Relaxed point defects in Hg2ZnSe3 (Cc)

Each is one defect in a periodic cell, named by the atoms that it adds and removes. Nearby atoms may have rearranged, and its site needn't be the most stable one. Unless it was free, the lattice is the bulk crystal's, which may come from another functional.

One Se vacancy (Hg16Se23Zn8, charge +2), relaxed in r2SCAN+rVV10:
47
Lattice="-6.0222 6.3553 6.8754 -6.0222 -6.3553 6.8754 8.5578 6.3553 6.8797" pbc="T T T"
Hg -1.497 -1.534 3.619
Se -4.908 0.879 5.948
Se -4.834 -2.964 6.103
Se -1.052 -1.024 6.122
Se -4.69 5.236 6.111
Se 2.617 5.306 6.116
Se -1.206 3.348 6.155
Hg -2.441 1.125 6.827
Hg 1.382 3.144 6.875
Zn 4.923 5.312 6.895
Zn -2.379 5.374 6.9
Se -6 -0.908 9.339
Se -2.39 5.405 9.349
Se 4.847 5.498 9.349
Se -2.452 -3.333 9.484
Se -2.279 1.08 9.493
Se -6.012 2.992 9.484
Se 1.213 2.952 9.522
Se 1.379 7.446 9.536
Hg 0.166 5.236 10.236
Zn -7.185 1.019 10.288
Zn -0.004 0.985 10.305
Hg 3.73 3.26 10.281
Hg -3.507 -1.071 10.356
Hg -3.499 3.235 10.392
Zn 3.64 7.357 10.408
Hg -7.528 -2.638 10.485
Zn -2.987 7.343 10.556
Se -7.207 0.875 12.754
Se 0.015 0.889 12.764
Se -3.591 7.252 12.839
Se 0.194 5.307 12.929
Se -0.02 9.685 12.927
Se -3.606 3.336 13.005
Hg 2.584 1.104 13.155
Hg -4.745 1.087 13.749
Hg -8.285 3.055 13.696
Hg -1.033 3.137 13.665
Hg 2.475 9.442 13.686
Zn -4.754 5.31 13.771
Zn 2.448 5.315 13.776
Hg -1.074 7.441 13.833
Se -4.782 5.477 16.216
Se -1.203 2.931 16.349
Se -0.972 7.42 16.472
Hg -5.906 3.29 17.13
Hg -2.295 5.217 17.142

One Se vacancy (Hg16Se23Zn8, charge -2), relaxed in r2SCAN+rVV10:
47
Lattice="-6.0222 6.3553 6.8754 -6.0222 -6.3553 6.8754 8.5578 6.3553 6.8797" pbc="T T T"
Se 0.144 1.072 2.588
Hg -1.072 -1.129 3.444
Hg -1.267 2.859 4.162
Se -4.939 -3.005 6.033
Se -4.789 0.748 5.967
Se 2.203 1.181 6.009
Se -0.99 -1.123 6.111
Se -4.501 5.146 6.092
Se 2.577 5.12 6.07
Hg -1.986 1.435 6.386
Hg -5.866 -5.378 6.769
Hg -5.897 2.96 6.842
Hg -0.143 4.015 6.803
Zn 4.876 5.325 6.849
Zn -2.253 5.51 7.026
Zn -6.073 -1.065 7.058
Se -2.184 1.073 9.23
Se 1.185 2.99 9.313
Se 4.928 5.446 9.339
Se -2.449 -3.345 9.547
Se -6.152 -1.199 9.544
Se -6.017 2.919 9.521
Se -2.375 5.517 9.48
Se 1.394 7.394 9.491
Hg 3.674 3.252 10.194
Hg -3.549 -0.981 10.275
Zn -7.177 0.894 10.305
Zn 0.067 1.041 10.252
Hg -3.418 3.171 10.256
Hg 0.203 5.168 10.393
Zn 3.661 7.313 10.381
Zn -3.636 7.383 10.465
Se 0.109 0.844 12.729
Se -7.181 1.012 12.783
Se -3.504 3.366 12.942
Se 0.098 9.686 12.97
Se 0.186 5.343 13.059
Hg -4.564 1.036 13.627
Hg -1.326 7.506 13.645
Zn -4.677 5.402 13.692
Hg -0.953 3.047 13.781
Hg -8.42 3.147 13.756
Se -4.733 5.436 16.206
Se -0.942 7.439 16.375
Se -1.097 2.919 16.455
Hg -2.2 5.232 17.096
Hg -5.909 3.242 17.153

One Se vacancy (Hg16Se23Zn8, charge -1, atomic moments summing to 0.6 μB), relaxed in r2SCAN+rVV10:
47
Lattice="-6.0222 6.3553 6.8754 -6.0222 -6.3553 6.8754 8.5578 6.3553 6.8797" pbc="T T T"
Se 0.121 1.121 2.639
Hg -1.074 -1.129 3.375
Hg -1.235 2.975 4.176
Se -4.934 -3.014 5.999
Se -4.778 0.809 5.971
Se 2.222 1.165 5.962
Se -0.977 -1.12 6.063
Se 2.506 5.074 6.087
Se -4.537 5.172 6.113
Hg -2.059 1.353 6.461
Hg -0.06 3.675 6.748
Hg -5.908 -5.346 6.805
Hg -5.951 3.003 6.854
Zn 4.832 5.314 6.851
Zn -6.032 -1.072 7.039
Zn -2.271 5.503 7.003
Se -2.208 1.054 9.281
Se 1.132 3.02 9.291
Se 4.914 5.462 9.327
Se -2.337 5.466 9.438
Se -2.441 -3.352 9.526
Se -6.146 -1.173 9.524
Se -6.012 2.918 9.53
Se 1.423 7.425 9.497
Hg 3.669 3.265 10.154
Hg -3.563 -1.014 10.295
Zn -7.194 0.902 10.302
Zn 0.052 1.044 10.254
Hg -3.428 3.171 10.296
Hg 0.236 5.22 10.426
Zn 3.688 7.344 10.382
Zn -3.612 7.356 10.409
Se 0.083 0.847 12.737
Se -7.153 0.961 12.777
Se -3.476 3.371 12.975
Se 0.069 9.697 12.95
Se 0.214 5.37 13.073
Hg -4.53 1.038 13.631
Hg -8.413 3.136 13.745
Zn -4.67 5.409 13.694
Hg -1.328 7.522 13.663
Hg -0.909 3.07 13.802
Se -4.73 5.459 16.2
Se -0.961 7.442 16.377
Se -1.042 2.948 16.508
Hg -5.905 3.262 17.132
Hg -2.22 5.241 17.125

One Hg vacancy (Hg15Se24Zn8, charge -2), relaxed in r2SCAN+rVV10:
47
Lattice="-6.0222 6.3553 6.8754 -6.0222 -6.3553 6.8754 8.5578 6.3553 6.8797" pbc="T T T"
Se 0.195 1.091 2.349
Hg -1.04 -0.947 3.35
Hg -1.065 3.101 3.378
Se -4.874 0.894 5.906
Se -1.066 -1.13 6.071
Se -1.276 3.395 6.059
Se 2.572 5.256 6.082
Se -5.103 -3.277 6.221
Se -4.857 5.601 6.252
Hg -2.563 -3.252 6.785
Hg -2.331 1.08 6.803
Hg -5.804 3.238 6.792
Zn -5.981 -1.102 6.852
Hg 1.261 3.086 6.914
Zn -2.533 5.366 6.855
Zn 4.901 5.403 6.853
Se -6.069 -0.913 9.342
Se 4.898 5.439 9.355
Se -2.395 5.47 9.353
Se -2.407 -3.385 9.517
Se -2.247 1.083 9.515
Se -6.101 3.003 9.5
Se 1.398 7.43 9.528
Se 1.246 2.949 9.566
Hg -3.55 -1.115 10.245
Zn -7.25 1 10.328
Hg -3.57 3.276 10.292
Hg 0.119 5.222 10.295
Zn -3.682 7.363 10.328
Zn 3.729 7.372 10.307
Zn 0.026 0.977 10.448
Hg 3.822 3.307 10.533
Se -7.253 0.913 12.799
Se -3.603 7.253 12.799
Se 0.258 0.826 12.856
Se -3.568 3.378 12.981
Se 0.213 5.252 12.988
Se 0.074 9.723 12.993
Hg -4.728 1.11 13.7
Hg -0.968 2.936 13.702
Hg -1.043 7.455 13.723
Zn -4.789 5.342 13.809
Se -4.735 5.479 16.26
Se -1.159 3.04 16.409
Se -1.003 7.448 16.415
Hg -5.893 3.293 17.201
Hg -2.209 5.263 17.422

One Zn vacancy (Hg16Se24Zn7, charge -2), relaxed in r2SCAN+rVV10:
47
Lattice="-6.0222 6.3553 6.8754 -6.0222 -6.3553 6.8754 8.5578 6.3553 6.8797" pbc="T T T"
Se 0.113 1.114 2.62
Hg -1.13 -1.078 3.402
Se -4.942 0.673 5.941
Se -1.061 -1.091 6.1
Se -1.242 3.345 6.106
Se -4.738 5.255 6.121
Se 2.609 5.272 6.078
Se -4.998 -2.74 6.171
Hg -5.853 -5.125 6.733
Hg -2.498 1.09 6.735
Hg -2.52 -3.265 6.785
Hg -5.913 2.928 6.776
Hg 1.311 3.104 6.911
Zn -2.42 5.336 6.903
Zn 4.916 5.365 6.917
Se -6.089 -0.854 9.225
Se 4.886 5.45 9.37
Se -2.417 5.461 9.373
Se -2.438 -3.329 9.519
Se -2.234 1.044 9.483
Se -6.096 2.978 9.5
Se 1.239 3.007 9.564
Se 1.404 7.407 9.554
Hg -3.708 -1.074 10.247
Hg -7.131 -2.974 10.285
Zn 0.056 1.007 10.341
Hg -3.548 3.208 10.263
Zn -3.619 7.394 10.324
Zn -7.204 0.939 10.371
Zn 3.729 7.375 10.423
Hg 3.818 3.227 10.477
Hg 0.053 5.249 10.46
Se -7.252 0.913 12.836
Se 0.081 0.909 12.804
Se -3.588 7.258 12.796
Se -3.616 3.352 12.954
Se 0.422 5.263 13.049
Se 0.036 9.703 12.994
Hg -1.015 7.324 13.632
Hg -1.024 3.207 13.66
Hg -4.716 1.078 13.756
Zn -4.786 5.346 13.777
Se -4.756 5.449 16.242
Se -1.146 2.972 16.381
Se -0.963 7.454 16.39
Hg -5.918 3.242 17.192
Hg -2.204 5.257 17.17

One interstitial Se atom (Hg16Se25Zn8, charge -2), loosely relaxed in r2SCAN+rVV10:
49
Lattice="-6.0222 6.3553 6.8754 -6.0222 -6.3553 6.8754 8.5578 6.3553 6.8797" pbc="T T T"
Se -0.032 1.287 2.657
Hg -0.947 -1.147 3.196
Se -4.717 5.266 5.889
Se -1.01 -1.116 5.963
Se -4.842 -3 6.077
Se -4.653 0.904 6.086
Se -1.2 3.349 6.108
Se 2.588 5.352 6.135
Hg -5.893 -5.307 6.885
Zn -5.956 -1.009 6.886
Hg -5.923 3.139 6.85
Hg 1.347 3.157 6.941
Zn -2.375 5.333 6.931
Zn 4.876 5.348 6.931
Hg -2.155 1.04 6.965
Se -0.868 6.41 8.535
Se -3.676 5.182 9.136
Se -5.922 -0.763 9.301
Se -2.439 -3.414 9.398
Se 4.995 5.492 9.381
Se -6.102 2.836 9.475
Se -2.17 1.027 9.615
Se 1.275 3.014 9.587
Zn -7.532 1.001 9.99
Se 1.896 7.606 9.975
Zn -3.678 7.318 10.22
Hg -7.124 -2.797 10.349
Zn 0.139 1.016 10.34
Hg 3.846 3.295 10.305
Hg -3.433 -1.221 10.356
Hg 0.334 5.39 10.522
Hg -3.4 3.127 10.569
Zn 4.162 7.476 10.561
Se -7.454 0.809 12.34
Se -3.661 7.266 12.679
Se 0.132 0.84 12.789
Se 0.06 9.777 12.928
Se 0.229 5.263 13.097
Se -3.641 3.189 13.16
Hg -8.222 2.967 13.514
Hg -1.15 7.537 13.473
Hg -1.022 2.981 13.74
Zn -4.759 5.314 13.672
Hg -4.912 1.033 14.096
Se -4.927 5.42 16.119
Se -1.232 7.41 16.133
Se -1.019 3.136 16.397
Hg -2.487 5.243 17.048
Hg -5.93 3.115 17.108

One interstitial Hg atom (Hg17Se24Zn8, charge +2), loosely relaxed in r2SCAN+rVV10:
49
Lattice="-6.0222 6.3553 6.8754 -6.0222 -6.3553 6.8754 8.5578 6.3553 6.8797" pbc="T T T"
Se 0.177 1.02 2.606
Hg -1.123 -1.081 3.463
Se -5.061 0.95 5.931
Se -1.585 3.363 5.861
Se -4.921 -2.935 6.059
Se -1.138 -1.06 6.129
Hg 2.43 3.063 6.089
Se -4.873 5.302 6.116
Se 2.577 5.534 6.052
Hg -2.595 1.007 6.772
Zn -2.598 5.365 6.887
Hg -6.098 3.147 6.969
Zn 4.868 5.46 6.958
Hg 0.009 3.204 7.743
Se -2.352 5.387 9.325
Se -6.016 -0.802 9.367
Se 4.925 5.604 9.387
Se -2.211 1.189 9.467
Se -2.475 -3.356 9.571
Se -6.125 2.98 9.598
Se 1.354 7.47 9.599
Se 1.352 3.016 9.791
Hg -7.002 -3.099 9.999
Hg -3.468 -0.984 10.162
Hg -3.59 3.273 10.339
Hg 4.137 3.351 10.323
Zn -3.557 7.266 10.257
Zn -7.307 1.006 10.384
Zn 0.025 1.034 10.447
Zn 3.659 7.427 10.382
Hg 0.108 5.334 10.474
Se -3.43 6.953 12.727
Se -7.39 0.89 12.819
Se -0.003 0.982 12.865
Se -3.753 3.36 13.001
Se -0.065 9.793 13.003
Se 0.147 5.167 13.09
Hg 2.516 1.18 13.662
Hg -8.448 3.115 13.791
Zn 2.454 5.354 13.804
Hg -0.82 7.442 13.824
Hg -5.034 1.215 13.881
Hg -1.292 3.052 13.867
Zn -4.917 5.343 13.888
Se -4.83 5.501 16.302
Se -1.11 3.013 16.499
Se -1.038 7.38 16.464
Hg -5.964 3.304 17.208
Hg -2.348 5.198 17.215

One interstitial Zn atom (Hg16Se24Zn9, charge +2), relaxed in r2SCAN+rVV10:
49
Lattice="-6.0222 6.3553 6.8754 -6.0222 -6.3553 6.8754 8.5578 6.3553 6.8797" pbc="T T T"
Se 0.18 1.03 2.645
Hg -1.191 -1.085 3.398
Se -4.926 0.904 5.912
Se -4.961 -2.986 6.101
Se -1.054 -1.132 6.074
Se -1.203 3.328 6.121
Se -4.702 5.259 6.076
Se 2.589 5.387 6.068
Hg -2.427 0.973 6.69
Hg 1.535 3.103 6.706
Hg -5.98 -5.307 6.826
Hg -5.996 3.119 6.85
Zn -2.426 5.36 6.863
Zn 4.883 5.372 6.889
Zn -1.107 3.19 8.601
Se 4.873 5.526 9.337
Se -6.044 -0.844 9.379
Se -2.33 5.366 9.36
Se -2.369 -3.401 9.492
Se -2.274 1.137 9.507
Se -6.146 2.99 9.503
Se 1.208 3.001 9.486
Se 1.412 7.495 9.486
Hg -7.142 -3.128 10.01
Hg -3.607 -1.268 10.316
Zn -3.558 7.376 10.35
Zn -7.305 1.024 10.357
Zn 0.04 0.987 10.387
Hg 4.019 3.315 10.399
Hg 0.307 5.37 10.45
Zn 3.677 7.387 10.351
Hg -3.737 3.26 10.457
Se -7.286 0.91 12.791
Se 0.068 0.902 12.814
Se -3.561 7.176 12.78
Se 0.021 9.752 12.974
Se -3.584 3.384 13.051
Se 0.172 5.253 13.055
Hg -4.823 1.16 13.687
Hg -8.454 3.095 13.703
Hg -1.055 7.49 13.686
Hg -1.054 3.032 13.819
Zn -4.812 5.345 13.811
Zn 2.475 5.375 13.803
Se -4.798 5.488 16.241
Se -1.02 7.442 16.375
Se -1.161 3.028 16.477
Hg -5.87 3.298 17.214
Hg -2.312 5.301 17.167

Se in place of one Hg atom (Hg15Se25Zn8, charge +2), relaxed in r2SCAN+rVV10:
48
Lattice="-6.0222 6.3553 6.8754 -6.0222 -6.3553 6.8754 8.5578 6.3553 6.8797" pbc="T T T"
Se 0.146 1.089 2.67
Hg -1.221 -1.191 3.367
Se -4.856 0.85 5.943
Se -1.09 -1.038 6.033
Se -4.86 -3.199 6.144
Se -1.292 3.396 6.07
Se 2.59 5.251 6.087
Se -4.741 5.446 6.119
Hg 1.28 3.099 6.849
Hg -2.342 1.128 6.873
Zn -2.359 5.418 6.93
Se -5.956 -5.266 6.975
Zn 4.859 5.33 6.952
Se -5.991 -0.889 9.334
Se 4.845 5.433 9.409
Se -2.376 5.469 9.353
Se -2.422 -3.347 9.514
Se -2.237 1.091 9.53
Se -5.989 2.998 9.524
Se 1.175 2.997 9.525
Se 1.409 7.449 9.508
Hg 3.7 3.166 10.154
Hg -7.223 -2.966 10.29
Hg -3.49 -1.076 10.292
Zn -7.183 1.018 10.3
Zn 0.045 1.001 10.334
Hg -3.442 3.278 10.347
Hg 0.14 5.301 10.274
Zn -3.507 7.361 10.345
Zn 3.662 7.34 10.387
Se -7.175 0.879 12.747
Se -0.035 0.895 12.793
Se -3.614 7.255 12.782
Se -3.622 3.381 12.979
Se 0.196 5.24 12.955
Se 0.005 9.732 12.953
Hg -4.665 1.085 13.703
Hg -1.079 7.434 13.672
Hg -8.141 3.064 13.779
Hg -1.108 3.116 13.804
Zn 2.464 5.305 13.784
Zn -4.811 5.355 13.752
Hg 2.467 9.35 13.767
Se -4.821 5.463 16.211
Se -0.924 7.419 16.376
Se -1.185 2.98 16.473
Hg -2.308 5.296 16.976
Hg -5.898 3.246 17.166

Se in place of one Zn atom (Hg16Se25Zn7, charge +1, atomic moments summing to 0.7 μB), relaxed in r2SCAN+rVV10:
48
Lattice="-6.0222 6.3553 6.8754 -6.0222 -6.3553 6.8754 8.5578 6.3553 6.8797" pbc="T T T"
Se 0.12 1.148 2.7
Hg -1.129 -1.081 3.316
Se -4.612 0.977 5.863
Se -4.797 -3.06 5.962
Se -1.047 -1.045 6.031
Se -1.216 3.414 6.103
Se -4.74 5.265 6.06
Se 2.604 5.286 6.18
Hg 1.341 3.067 6.832
Hg -6.016 -5.311 6.948
Hg -5.974 3.041 6.872
Zn 4.921 5.316 6.919
Zn -2.454 5.363 6.878
Hg -2.081 1.138 7.031
Se -2.452 5.478 9.32
Se 4.906 5.471 9.358
Se -6.046 -0.793 9.457
Se -6.067 2.992 9.533
Se 1.225 2.98 9.514
Se -2.23 1.086 9.643
Se 1.409 7.447 9.569
Se -2.467 -3.301 9.661
Hg 3.793 3.211 10.084
Hg 0.075 5.257 10.094
Hg -7.125 -2.969 10.311
Hg -3.529 3.292 10.297
Zn -3.599 7.358 10.345
Zn 3.73 7.392 10.296
Hg -3.643 -1.03 10.407
Zn 0.083 1.011 10.374
Zn -7.234 1.052 10.444
Se 0.085 0.859 12.814
Se -0.105 5.085 12.817
Se -3.576 7.221 12.797
Se -7.328 0.978 12.872
Se -3.716 3.328 12.959
Se 0.051 9.678 12.981
Se 2.413 5.293 13.222
Hg -1.05 7.415 13.708
Hg -4.805 1.053 13.753
Hg -1.288 2.847 13.822
Zn -4.796 5.349 13.787
Hg -8.201 3.222 13.967
Se -4.802 5.462 16.232
Se -1.115 3.016 16.43
Se -0.934 7.377 16.382
Hg -2.309 5.258 17.129
Hg -5.91 3.267 17.193

Hg in place of one Se atom (Hg17Se23Zn8, charge -2), loosely relaxed in r2SCAN+rVV10:
48
Lattice="-6.0222 6.3553 6.8754 -6.0222 -6.3553 6.8754 8.5578 6.3553 6.8797" pbc="T T T"
Hg -0.756 -0.915 2.517
Hg 0.213 1.286 4.068
Se -4.81 0.884 5.784
Se -1.004 -1.101 5.871
Se -1.356 3.484 5.89
Se 2.519 5.189 6.04
Se -4.955 -3.128 6.113
Se -4.809 5.453 6.171
Hg -2.384 -3.131 6.721
Hg -2.212 1.108 6.651
Zn -5.943 -1.001 6.809
Hg -5.808 3.088 6.812
Zn 4.808 5.36 6.849
Hg 1.063 3.064 6.853
Zn -2.503 5.349 6.937
Hg -6.294 -5.264 7.552
Hg -6.988 -3.199 9.222
Se -6.02 -0.721 9.272
Se 4.881 5.471 9.287
Se -2.277 1.041 9.373
Se -2.471 5.412 9.428
Se -2.492 -3.422 9.492
Se -6.104 2.849 9.487
Se 1.226 2.957 9.519
Se 1.312 7.407 9.501
Hg -3.58 -1.113 10.243
Zn 3.656 7.347 10.201
Zn -0.028 1 10.278
Hg -3.615 3.136 10.289
Hg 0.084 5.192 10.285
Zn -7.294 0.968 10.448
Hg 3.804 3.375 10.377
Zn -3.213 7.327 10.694
Se -0.03 0.866 12.698
Se -7.26 0.898 12.874
Se -3.643 3.354 12.952
Se 0.249 5.214 12.974
Se 0.096 9.749 12.981
Se -3.379 7.252 13.119
Hg -4.709 1.05 13.678
Hg -1.117 3.005 13.77
Zn -4.83 5.336 13.791
Hg -0.772 7.45 13.901
Se -4.831 5.425 16.244
Se -1.227 3.034 16.43
Se -1.015 7.432 16.529
Hg -5.987 3.244 17.194
Hg -2.333 5.243 17.288

Hg in place of one Se atom (Hg17Se23Zn8, charge -4), relaxed in r2SCAN+rVV10:
48
Lattice="-6.0222 6.3553 6.8754 -6.0222 -6.3553 6.8754 8.5578 6.3553 6.8797" pbc="T T T"
Se 0.287 1.02 2.559
Hg -0.939 -1.11 3.57
Hg -1.59 2.306 4.292
Hg -0.321 4.435 5.783
Se -4.851 0.767 5.851
Se -4.839 5.414 5.978
Se -4.727 -2.943 6.17
Se -1.12 -0.602 6.188
Se 2.626 4.991 6.249
Hg -5.866 3.032 6.717
Zn 4.927 5.317 6.93
Zn -6.026 -1.03 6.976
Hg -2.772 2.76 6.968
Zn -2.612 5.409 7.002
Hg 0.048 1.983 7.054
Se -2.441 -3.329 9.376
Se -6.132 -1.126 9.398
Se 4.999 5.466 9.392
Se -2.209 0.883 9.503
Se -6.071 2.947 9.464
Se 1.36 2.879 9.512
Se -2.366 5.485 9.452
Se 1.321 7.398 9.479
Hg -3.439 3.102 10.133
Hg 0.214 5.096 10.205
Zn -7.161 0.88 10.264
Zn 3.614 7.328 10.292
Hg -3.639 -1.129 10.434
Zn 0.062 0.993 10.386
Hg 3.796 3.311 10.404
Zn -3.494 7.43 10.398
Se -7.24 0.858 12.794
Se -0.005 0.922 12.827
Se -3.843 3.362 12.827
Se -3.457 7.34 12.825
Se 0.254 5.159 12.929
Se 0.114 9.722 12.938
Hg -7.93 3.307 13.398
Hg -4.515 0.939 13.641
Hg -0.962 7.387 13.632
Hg 2.501 1.27 13.703
Hg -1.328 3.135 13.663
Zn -4.796 5.459 13.693
Se -4.738 5.439 16.208
Se -1.213 2.913 16.271
Se -0.917 7.464 16.364
Hg -2.149 5.22 17.024
Hg -6.013 3.284 17.121

Hg in place of one Se atom (Hg17Se23Zn8, charge -1, atomic moments summing to 0.6 μB), loosely relaxed in r2SCAN+rVV10:
48
Lattice="-6.0222 6.3553 6.8754 -6.0222 -6.3553 6.8754 8.5578 6.3553 6.8797" pbc="T T T"
Hg -0.944 -0.888 2.423
Hg 0.273 1.254 4.023
Se -0.989 -1.043 5.789
Se -4.805 0.848 5.834
Se -1.354 3.475 5.927
Se 2.522 5.215 6.048
Se -4.991 -3.188 6.224
Se -4.808 5.443 6.155
Hg -2.213 1.107 6.721
Zn -5.98 -1.032 6.828
Hg -5.784 3.083 6.809
Hg 1.096 3.095 6.84
Zn 4.799 5.332 6.888
Zn -2.504 5.375 6.899
Hg -6.264 -5.217 7.626
Se -6.003 -0.792 9.282
Se 4.814 5.345 9.349
Se -2.421 -3.379 9.422
Se -2.268 1.047 9.417
Se -2.442 5.438 9.389
Se -6.103 2.935 9.482
Se 1.17 2.959 9.517
Se 1.349 7.43 9.51
Hg -7.208 -3.111 9.643
Hg -3.533 -1.125 10.26
Zn -0.002 0.961 10.314
Hg -3.597 3.182 10.256
Hg 0.109 5.239 10.292
Zn 3.675 7.273 10.262
Zn -7.245 0.988 10.383
Hg 3.681 3.214 10.431
Zn -3.118 7.384 10.625
Se 0.014 0.829 12.743
Se -7.249 0.906 12.823
Se -3.657 3.358 12.925
Se 0.23 5.238 12.978
Se -3.395 7.278 13.046
Se 0.11 9.761 12.979
Hg -8.376 3.233 13.505
Hg -1.121 3.011 13.608
Hg -4.725 1.068 13.696
Zn -4.821 5.347 13.753
Hg -0.807 7.489 13.878
Se -4.783 5.441 16.209
Se -1.286 2.961 16.321
Se -0.992 7.405 16.511
Hg -5.937 3.281 17.201
Hg -2.277 5.209 17.288

Zn in place of one Se atom (Hg16Se23Zn9, charge +2), relaxed in r2SCAN+rVV10:
48
Lattice="-6.0222 6.3553 6.8754 -6.0222 -6.3553 6.8754 8.5578 6.3553 6.8797" pbc="T T T"
Se 0.117 1.113 2.623
Hg -1.203 -1.067 3.225
Hg -0.96 3.063 4.124
Se -4.998 -3.023 5.937
Se -0.974 -1.227 5.966
Se -4.888 0.905 5.957
Se -4.726 5.22 6.025
Se 2.495 5.203 6.106
Hg 0.668 2.831 6.489
Zn 4.931 5.36 6.887
Hg -2.529 0.584 6.994
Hg -6.038 3.096 6.95
Zn -2.689 5.833 7.043
Hg -2.638 -2.951 7.065
Se 1.119 2.968 9.207
Se 4.828 5.464 9.323
Se -6.103 -1.035 9.415
Se -2.307 5.457 9.366
Se -2.207 1.134 9.506
Se -2.466 -3.395 9.608
Se -6.083 2.972 9.578
Se 1.431 7.447 9.624
Hg 3.622 3.247 10.079
Hg -3.524 -1.018 10.271
Zn -7.272 0.962 10.274
Zn 0.119 1.025 10.288
Hg -3.563 3.317 10.267
Hg 0.273 5.163 10.331
Zn -3.639 7.243 10.35
Zn 3.749 7.406 10.368
Zn -6.02 -1.207 12.324
Se 0.027 0.913 12.745
Se -7.105 0.878 12.785
Se -3.64 7.243 12.794
Se -3.411 3.438 12.945
Se 0.014 9.726 12.935
Se 0.176 5.331 12.976
Hg 2.533 1.042 13.675
Zn -4.738 5.294 13.794
Zn 2.468 5.309 13.765
Hg -1.143 7.523 13.759
Hg -4.299 1.231 13.899
Hg -0.868 3.106 13.933
Se -4.734 5.442 16.226
Se -1.017 7.42 16.414
Se -0.877 2.941 16.597
Hg -2.198 5.149 17.027
Hg -5.927 3.295 17.138

Zn in place of one Se atom (Hg16Se23Zn9, charge +4), relaxed in r2SCAN+rVV10:
48
Lattice="-6.0222 6.3553 6.8754 -6.0222 -6.3553 6.8754 8.5578 6.3553 6.8797" pbc="T T T"
Se 0.171 1.102 2.532
Hg -1.263 -0.846 3.455
Hg -1.429 2.745 3.713
Se -4.779 0.981 6.008
Se -4.911 -3.034 6.122
Se -1.019 -1.256 6.051
Se -4.777 5.279 6.122
Se -1.131 3.444 6.168
Se 2.521 5.316 6.209
Hg -1.802 1.042 6.83
Hg 1.488 3.019 6.891
Zn -2.511 5.317 6.89
Zn 4.806 5.322 7.03
Zn -4.469 1.474 8.351
Se -2.437 5.482 9.323
Se -2.391 -3.481 9.51
Se -6.027 2.931 9.476
Se 1.137 2.979 9.52
Se 4.848 5.326 9.452
Se -2.402 1.108 9.556
Se 1.389 7.316 9.589
Zn 3.728 7.362 10.085
Hg -0.004 5.193 10.323
Zn 0.116 0.991 10.363
Hg 3.645 3.079 10.35
Zn -3.629 7.326 10.387
Hg -2.994 -1.255 10.569
Zn -7.535 1.43 10.562
Hg -3.509 3.523 10.599
Se -7.261 0.832 12.835
Se -0.06 0.797 12.769
Se -3.613 7.17 12.796
Se -0.165 9.741 12.863
Se 0.134 5.26 12.993
Se -3.564 3.31 13.136
Zn 2.468 5.362 13.131
Hg 2.286 9.568 13.502
Hg 2.404 1.092 13.587
Hg -1.105 7.467 13.652
Hg -4.814 1.137 13.802
Hg -8.431 3.013 13.767
Hg -0.956 3.008 13.76
Zn -4.763 5.298 13.796
Se -4.835 5.449 16.223
Se -1.017 7.368 16.334
Se -1.222 3.07 16.404
Hg -5.81 3.188 17.072
Hg -2.382 5.315 17.251

Zn in place of one Se atom (Hg16Se23Zn9, charge -2), loosely relaxed in r2SCAN+rVV10:
48
Lattice="-6.0222 6.3553 6.8754 -6.0222 -6.3553 6.8754 8.5578 6.3553 6.8797" pbc="T T T"
Se 0.072 1.103 2.534
Hg -1.084 -1.027 3.554
Zn -0.81 4.371 5.694
Se -4.601 0.833 5.88
Hg -1.408 1.763 6.042
Se 2.532 5.002 6.025
Se 2.153 1.156 6.054
Se -4.778 5.121 6.121
Se -4.696 -3.072 6.206
Se -1.229 -0.866 6.216
Hg -5.966 2.742 6.947
Zn 4.792 5.169 6.896
Zn -2.745 5.702 7.206
Hg 0.353 3.485 7.701
Se -5.982 -0.942 9.188
Se -2.191 1.07 9.236
Se 4.905 5.44 9.343
Se -2.498 -3.436 9.433
Se 1.341 7.4 9.492
Se -6.155 2.966 9.609
Se -2.509 5.454 9.563
Se 1.344 2.91 10.036
Hg -3.435 -1.047 10.157
Zn -7.247 0.848 10.214
Hg -3.526 2.991 10.281
Hg -7.376 -3.086 10.408
Zn -0.058 0.92 10.378
Hg 0.09 5.266 10.399
Zn 3.625 7.303 10.366
Hg 4.078 3.235 10.47
Zn -3.738 7.448 10.489
Se -7.105 0.487 12.735
Se -0.056 0.755 12.828
Se -3.716 3.412 12.929
Se 0.075 9.604 12.99
Se 0.203 5.333 13.06
Hg -7.772 2.968 13.483
Hg 2.506 1.104 13.565
Hg -1.088 3.09 13.558
Zn 2.634 5.337 13.632
Hg -1.368 7.427 13.591
Hg -4.292 0.967 13.679
Zn -4.894 5.443 13.753
Se -1.279 2.902 16.239
Se -4.816 5.399 16.255
Se -0.998 7.344 16.351
Hg -2.26 5.166 17.146
Hg -6.068 3.233 17.175

Zn in place of one Se atom (Hg16Se23Zn9, charge -4), loosely relaxed in r2SCAN+rVV10:
48
Lattice="-6.0222 6.3553 6.8754 -6.0222 -6.3553 6.8754 8.5578 6.3553 6.8797" pbc="T T T"
Zn 0.716 1.441 2.316
Hg -1.316 2.595 3.27
Hg -0.588 -0.408 3.574
Se -4.904 0.921 5.82
Se -4.954 -3.133 5.977
Se 2.448 5.191 5.986
Se -1.371 3.459 6.071
Se -1.099 -1.232 6.317
Se -4.743 5.419 6.378
Hg -2.3 1.071 6.66
Hg 1.103 3.01 6.766
Zn 4.731 5.315 6.796
Zn -5.912 -1.061 6.872
Hg -5.844 3.094 7.038
Zn -2.416 5.369 7.103
Se 4.949 5.669 9.189
Se -6.12 -1.057 9.305
Se -2.363 1.043 9.388
Se 1.502 2.83 9.442
Se -2.188 5.306 9.535
Se -6.248 3.116 9.644
Se 1.202 7.395 9.581
Se -2.237 -3.406 9.669
Hg -3.647 -1.211 10.125
Zn -0.034 1.035 10.089
Hg -3.701 3.212 10.172
Zn 3.536 7.363 10.2
Zn -7.07 0.937 10.258
Hg 4.252 3.483 10.321
Hg 0.371 4.949 10.315
Zn -3.451 7.22 10.396
Se -0.386 0.909 12.49
Se -7.276 0.857 12.798
Se -3.737 3.312 12.916
Se -3.542 7.194 12.86
Se 0.264 5.242 12.986
Se 0.102 9.774 12.966
Hg -1.194 3.133 13.736
Hg -1 7.493 13.66
Hg -4.775 1.022 13.797
Zn -4.805 5.31 13.839
Hg -8.579 2.966 13.869
Hg 1.692 1.1 14.173
Se -4.515 5.613 16.261
Se -1.467 3.111 16.365
Se -0.869 7.453 16.38
Hg -5.8 3.553 17.09
Hg -1.995 5.393 17.58
